Relaxed surfaces of MnNi4HfGa2 (R-3m)

Miller indices refer to the conventional cell with roughly a = 4.2 Å, c = 20.5 Å. A slab's termination, or an adsorbate's site, needn't be the most stable one. Unless it was free, the lattice is the bulk crystal's, which may come from another functional.

A (0001) slab (8 Ga, 4 Hf, 4 Mn and 16 Ni atoms, net moment 18.7 μB), relaxed in r2SCAN:
32
Lattice="4.1694 0 0 0 7.2216 0 0 0 28.6811" pbc="T T F"
Mn 0 6.861 7.621
Ni 0 4.479 8.319
Ni 2.085 0.827 8.484
Ga 0 2.051 8.816
Ni 2.085 3.284 9.027
Ga 2.085 5.72 9.008
Ni 0 6.987 10.107
Hf 0 4.363 10.722
Hf 2.085 1.306 10.922
Ni 2.085 5.875 11.579
Ni 0 2.266 12.227
Ga 0 7.069 12.572
Ga 2.085 3.578 12.76
Ni 0 4.73 13.419
Ni 2.085 1.225 13.624
Mn 2.085 6.008 14.079
Mn 0 2.417 14.602
Ni 0 7.2 15.057
Ni 2.085 3.695 15.262
Ga 0 4.847 15.921
Ga 2.085 1.357 16.109
Ni 2.085 6.159 16.454
Ni 0 2.55 17.102
Hf 0 7.119 17.759
Hf 2.085 4.062 17.959
Ni 2.085 1.438 18.574
Ga 0 2.706 19.673
Ni 0 5.141 19.654
Ga 2.085 6.374 19.865
Ni 0 0.377 20.197
Ni 2.085 3.946 20.362
Mn 2.085 1.564 21.06

A (0001) slab (4 Ga, 2 Hf, 2 Mn and 8 Ni atoms, net moment 9.2 μB), relaxed in r2SCAN with the first 6 atoms held:
16
Lattice="4.1694 0 0 -2.0847 3.6108 0 0 0 27.8646" pbc="T T F"
Ni 0 2.407 11.867
Ga 0 0 12.673
Ni 2.085 1.204 13.524
Mn 0 2.407 14.341
Ni 0 0 15.157
Ga 2.085 1.204 16.008
Mn 0 0 7.517
Ni 2.085 1.204 8.418
Ga 0 2.407 8.996
Ni 0 0 9.99
Hf 2.085 1.204 10.903
Ni 0 2.407 16.731
Hf 0 0 17.836
Ni 2.085 1.204 19.252
Ga 0 2.407 19.619
Ni 0 0 20.194

A (01-18) slab (10 Ga, 5 Hf, 5 Mn and 20 Ni atoms, net moment 24.2 μB), relaxed in r2SCAN with the first 8 atoms held:
40
Lattice="4.1694 0 0 0 11.8113 0 0 0 23.5136" pbc="T T F"
Ni 0 4.435 11.725
Ga 2.085 5.909 11.722
Ni 0 7.357 11.682
Ga 2.085 0.052 11.791
Ni 0 1.526 11.788
Mn 2.085 2.981 11.757
Hf 2.085 8.886 11.757
Ni 0 10.415 11.831
Hf 2.085 3.016 7.445
Ga 2.085 0.008 7.542
Ga 2.085 5.951 7.513
Mn 2.085 8.779 7.513
Ni 0 1.467 7.684
Ni 0 4.577 7.745
Ni 0 7.24 7.747
Ni 0 10.393 7.683
Ni 2.085 1.642 9.649
Ni 2.085 4.443 9.645
Ni 2.085 7.34 9.644
Ga 0 8.81 9.587
Ni 2.085 10.232 9.554
Hf 0 0.005 9.681
Ga 0 3.019 9.659
Mn 0 5.904 9.747
Mn 0 0.057 13.766
Hf 0 5.956 13.833
Ni 2.085 1.518 13.868
Ga 0 2.942 13.855
Ni 2.085 4.319 13.865
Ga 0 8.962 13.927
Ni 2.085 10.432 13.869
Ni 2.085 7.54 13.959
Ni 0 1.384 15.769
Ni 0 4.494 15.83
Ni 0 7.38 15.83
Ni 0 10.533 15.767
Ga 2.085 0.01 16.001
Ga 2.085 5.954 15.972
Mn 2.085 8.994 16.001
Hf 2.085 2.945 16.068

A (11-20) slab (10 Ga, 5 Hf, 5 Mn and 20 Ni atoms, net moment 23.2 μB), relaxed in r2SCAN with the first 8 atoms held:
40
Lattice="7.2216 0 0 2.4072 6.8406 0 0 0 23.3388" pbc="T T F"
Mn 0 0 11.669
Ni 4.814 0.816 11.669
Ga 2.407 1.668 11.669
Ni 7.222 2.474 11.669
Hf 4.814 3.42 11.669
Ni 2.407 4.367 11.669
Ga 7.222 5.173 11.669
Ni 4.814 6.024 11.669
Hf 4.814 3.42 7.361
Mn 0 0 7.483
Ga 2.394 1.659 7.451
Ga 7.234 5.182 7.451
Ni 7.292 2.601 7.564
Ni 2.337 4.24 7.564
Ni 4.716 0.802 7.687
Ni 4.912 6.039 7.687
Ga 6.035 1.692 9.534
Ni 3.675 2.533 9.51
Ni 5.954 4.307 9.51
Ga 3.594 5.149 9.534
Ni 1.2 0.807 9.609
Hf 1.204 3.42 9.596
Ni 8.429 6.034 9.609
Mn 3.611 0 9.682
Mn 3.611 0 13.657
Ni 1.2 0.807 13.73
Hf 1.204 3.42 13.743
Ni 8.429 6.034 13.73
Ga 6.035 1.692 13.805
Ni 3.675 2.533 13.829
Ni 5.954 4.307 13.829
Ga 3.594 5.149 13.805
Ni 4.716 0.802 15.652
Ni 4.912 6.039 15.652
Ni 7.292 2.601 15.774
Ni 2.337 4.24 15.774
Mn 0 0 15.856
Ga 2.394 1.659 15.888
Ga 7.234 5.182 15.888
Hf 4.814 3.42 15.978

A (01-15) slab (16 Ga, 8 Hf, 8 Mn and 32 Ni atoms, net moment 39.2 μB), relaxed in r2SCAN with the first 26 atoms held:
64
Lattice="4.1694 0 0 0 18.222 0 0 0 25.8441" pbc="T T F"
Ga 0 3.884 10.917
Ga 2.085 12.995 10.917
Ni 2.085 2.483 11.288
Ni 0 11.594 11.288
Hf 0 0.978 11.567
Hf 2.085 10.089 11.567
Ni 0 8.583 11.845
Ni 2.085 17.694 11.845
Ga 2.085 7.183 12.216
Ga 0 16.294 12.216
Ni 0 5.749 12.558
Ni 2.085 14.86 12.558
Mn 2.085 4.341 12.922
Mn 0 13.452 12.922
Ni 0 2.933 13.286
Ni 2.085 12.044 13.286
Ga 2.085 1.499 13.628
Ga 0 10.61 13.628
Ni 0 0.098 13.999
Ni 2.085 9.209 13.999
Hf 0 7.704 14.278
Hf 2.085 16.815 14.278
Ni 2.085 6.198 14.556
Ni 0 15.309 14.556
Ga 0 4.798 14.927
Ga 2.085 13.909 14.927
Mn 0 18.196 7.719
Ga 0 15.359 8.15
Ni 2.085 16.674 8.144
Ga 2.085 6.253 8.233
Ni 0 7.508 8.189
Hf 2.085 3.4 8.728
Ni 0 4.957 8.706
Ni 2.085 14.058 8.69
Hf 0 12.515 8.751
Ni 0 2.013 9.247
Ni 2.085 11.08 9.288
Ga 2.085 0.511 9.447
Ga 0 9.61 9.441
Ni 2.085 8.217 9.771
Ni 0 17.177 9.931
Mn 0 6.742 10.327
Mn 2.085 15.821 10.328
Ni 2.085 5.254 10.583
Ni 0 14.375 10.557
Ni 2.085 3.418 15.287
Ni 0 12.539 15.261
Mn 0 1.972 15.516
Mn 2.085 11.05 15.517
Ni 2.085 0.616 15.913
Ni 0 9.576 16.073
Ga 2.085 8.183 16.403
Ga 0 17.281 16.397
Ni 0 6.713 16.556
Ni 2.085 15.78 16.597
Hf 2.085 5.278 17.093
Ni 2.085 12.835 17.138
Hf 0 14.393 17.116
Ni 0 3.735 17.154
Ga 0 11.54 17.611
Ni 0 1.119 17.7
Ga 2.085 2.434 17.695
Ni 2.085 10.284 17.655
Mn 2.085 17.819 18.126

A (1 0 -1 16) slab (18 Ga, 9 Hf, 9 Mn and 36 Ni atoms, net moment 42.6 μB), relaxed in r2SCAN with the first 24 atoms held:
72
Lattice="4.1694 0 0 0 20.4365 0 0 0 24.841" pbc="T T F"
Ni 2.085 16.249 11.126
Ni 2.085 0.904 11.176
Mn 2.085 3.445 11.212
Ni 2.085 5.987 11.248
Hf 2.085 13.663 11.212
Ga 2.085 18.787 11.172
Ga 2.085 8.54 11.252
Ni 2.085 11.078 11.298
Ni 0 19.651 12.334
Ga 0 1.753 12.38
Ni 0 4.306 12.384
Mn 0 6.848 12.42
Hf 0 17.066 12.42
Ni 0 9.389 12.457
Ga 0 11.943 12.46
Ni 0 14.481 12.506
Ni 2.085 2.617 13.543
Hf 2.085 0.032 13.629
Ga 2.085 5.155 13.589
Ni 2.085 7.709 13.593
Mn 2.085 10.25 13.629
Ni 2.085 12.792 13.665
Ga 2.085 15.345 13.669
Ni 2.085 17.883 13.715
Ga 0 8.53 7.375
Hf 0 3.526 7.603
Ni 0 11.12 7.645
Mn 0 13.777 7.72
Ga 0 18.865 7.788
Ni 0 0.909 7.931
Ni 0 6.03 7.855
Ni 2.085 9.742 7.895
Ni 0 16.365 7.929
Ga 2.085 12.113 8.627
Ga 2.085 1.833 8.746
Hf 2.085 7.174 8.682
Mn 2.085 17.277 8.713
Ni 2.085 4.409 8.812
Ni 2.085 14.74 8.806
Ni 2.085 19.802 8.811
Hf 0 10.115 9.806
Ni 0 2.611 9.988
Ni 0 12.703 9.983
Ni 0 17.955 10.041
Mn 0 0.054 10.09
Ga 0 5.128 10.085
Ga 0 15.354 10.051
Ni 0 7.59 10.207
Ni 0 6.105 14.634
Ga 0 8.567 14.756
Mn 0 13.641 14.751
Ni 0 16.177 14.8
Ga 0 18.778 14.79
Ni 0 0.993 14.858
Ni 0 11.084 14.853
Hf 0 3.58 15.035
Ni 2.085 9.286 16.029
Ni 2.085 14.33 16.03
Ni 2.085 19.392 16.035
Ga 2.085 11.863 16.095
Mn 2.085 16.855 16.128
Ga 2.085 1.582 16.214
Hf 2.085 6.521 16.159
Ni 2.085 3.954 16.946
Ni 0 12.787 16.91
Ni 0 17.767 16.912
Ni 0 7.666 16.986
Ga 0 15.267 17.053
Mn 0 20.355 17.121
Ni 0 2.576 17.196
Hf 0 10.17 17.238
Ga 0 5.165 17.466
